Relaxed structures: Fm-3m Na2Te(110) on F-43m InP(110)

2 cells of Na2Te(110) on 3 of InP(110), with [001] along [1-1-2]; the film is strained by −0.2% and −0.2% in the plane and +0.3% along its normal. The learned potential PET-MAD placed the film on the substrate, for up to three pairs of terminations. DFT then relaxed up to 6 Å on each side of the interface, with the rest of the substrate held and the rest of the film rigid, and the same atoms of each slab alone.

The interface (33 In, 32 Na, 33 P and 16 Te atoms), relaxed in r2SCAN+rVV10:
114
Lattice="4.162 5.886 0 -8.3241 5.886 0 0 0 56" pbc="T T F"
P -2.083 4.235 7.333
P 2.079 4.235 7.333
P -2.083 10.121 7.333
In -4.165 5.468 7.994
In -0.003 5.468 7.994
In -4.165 11.354 7.994
In -2.078 2.93 9.553
In -6.24 8.816 9.553
In -2.078 8.816 9.553
P 0.002 1.466 9.653
P -4.16 7.352 9.653
P 0.002 7.352 9.653
P -2.08 4.383 11.687
P 2.082 4.383 11.687
In -4.16 5.865 11.747
In 0.002 5.865 11.747
P -2.08 10.269 11.687
In -4.16 11.752 11.747
P 0 1.472 13.793
In -2.081 2.943 13.793
In 2.081 2.943 13.793
P -4.162 7.357 13.793
P 0 7.357 13.793
In -2.081 8.829 13.793
In 0 0 15.874
P -6.243 4.414 15.874
P -2.081 4.415 15.874
P 2.081 4.415 15.874
In -4.162 5.886 15.874
In 0 5.886 15.874
P 0 1.472 17.955
In -2.081 2.943 17.955
In 2.081 2.943 17.955
P -4.162 7.357 17.955
P 0 7.357 17.955
In -2.081 8.829 17.955
In 0 0 20.036
P -6.243 4.414 20.036
P -2.081 4.415 20.036
P 2.081 4.415 20.036
In -4.162 5.886 20.036
In 0 5.886 20.036
P 0 1.472 22.117
In -2.081 2.943 22.117
In 2.081 2.943 22.117
P -4.162 7.357 22.117
P 0 7.357 22.117
In -2.081 8.829 22.117
In -4.155 11.745 24.144
P -6.216 4.405 24.231
P -2.084 4.37 24.217
P 2.055 4.438 24.161
In -4.129 5.873 24.18
In -0.041 5.909 24.238
P -0.04 1.54 26.186
P -4.074 7.402 26.211
In -6.189 8.776 26.17
In -2.203 2.949 26.343
P -0.049 7.274 26.422
In -2.016 8.91 26.41
In -4.154 11.379 27.739
P 2.139 4.169 28.336
In -0.033 5.468 28.297
In -4.135 5.951 28.274
P -2.236 4.221 28.51
P -6.198 4.471 28.576
Na -0.853 8.43 30.499
Na 1.277 2.39 30.552
Te -3.977 7.635 30.739
Na -4.88 10.683 30.905
Na -2.54 5.043 31.169
Te 0.388 5.598 31.194
Te 0.364 0.663 33.295
Na -0.635 3.65 33.425
Na -4.918 6.482 33.408
Na -2.773 9.38 33.358
Te -3.854 3.624 33.474
Na 1.501 6.753 33.632
Na 1.387 2.129 35.975
Na -2.775 5.072 35.975
Te 0.347 5.072 35.975
Na 3.468 5.072 35.975
Te -3.815 8.015 35.975
Na -0.694 8.015 35.975
Te 0.347 0.657 38.537
Te -3.815 3.6 38.537
Na -0.694 3.6 38.537
Na -4.856 6.543 38.537
Na 1.387 6.543 38.537
Na -2.775 9.486 38.537
Na 1.387 2.129 41.098
Na -2.775 5.072 41.098
Te 0.347 5.072 41.098
Na 3.468 5.072 41.098
Te -3.815 8.015 41.098
Na -0.694 8.015 41.098
Te 0.347 0.657 43.659
Te -3.815 3.6 43.659
Na -0.694 3.6 43.659
Na -4.856 6.543 43.659
Na 1.387 6.543 43.659
Na -2.775 9.486 43.659
Na 1.372 2.112 46.207
Na -2.79 5.055 46.207
Na 3.481 5.085 46.206
Na -0.681 8.028 46.206
Te 0.346 5.074 46.27
Te -3.816 8.017 46.27
Te 0.349 0.653 48.719
Na -0.794 3.451 48.651
Te -3.813 3.596 48.719
Na -4.956 6.394 48.651
Na 1.489 6.683 48.652
Na -2.673 9.626 48.652

The strained slab of Fm-3m Na2Te(110) alone (32 Na and 16 Te atoms), relaxed in r2SCAN+rVV10:
48
Lattice="4.162 5.886 0 -8.3241 5.886 0 0 0 32" pbc="T T F"
Te 0.354 5.07 7.1
Te -3.811 8.01 7.102
Na 1.489 2.268 7.164
Na 3.372 4.921 7.18
Na -2.667 5.212 7.174
Na -0.794 7.867 7.167
Te -3.812 3.601 9.55
Te 0.351 0.661 9.552
Na -0.678 3.612 9.608
Na 1.379 6.528 9.609
Na -4.843 6.55 9.611
Na -2.778 9.472 9.61
Na 1.392 2.13 12.156
Na -2.77 5.073 12.156
Te 0.352 5.073 12.156
Na 3.473 5.073 12.156
Te -3.81 8.016 12.156
Na -0.689 8.016 12.156
Te 0.352 0.658 14.717
Te -3.81 3.601 14.717
Na -0.689 3.601 14.717
Na -4.851 6.544 14.717
Na 1.392 6.544 14.717
Na -2.77 9.487 14.717
Na 1.392 2.13 17.279
Na -2.77 5.073 17.279
Te 0.352 5.073 17.279
Na 3.473 5.073 17.279
Te -3.81 8.016 17.279
Na -0.689 8.016 17.279
Te 0.352 0.658 19.84
Te -3.81 3.601 19.84
Na -0.689 3.601 19.84
Na -4.851 6.544 19.84
Na 1.392 6.544 19.84
Na -2.77 9.487 19.84
Na 1.377 2.113 22.388
Na -2.785 5.056 22.388
Na 3.486 5.086 22.387
Na -0.676 8.029 22.387
Te 0.351 5.075 22.451
Te -3.811 8.018 22.451
Na -0.79 3.453 24.832
Na -4.952 6.396 24.832
Na 1.494 6.684 24.832
Na -2.668 9.627 24.832
Te 0.354 0.654 24.9
Te -3.808 3.597 24.9
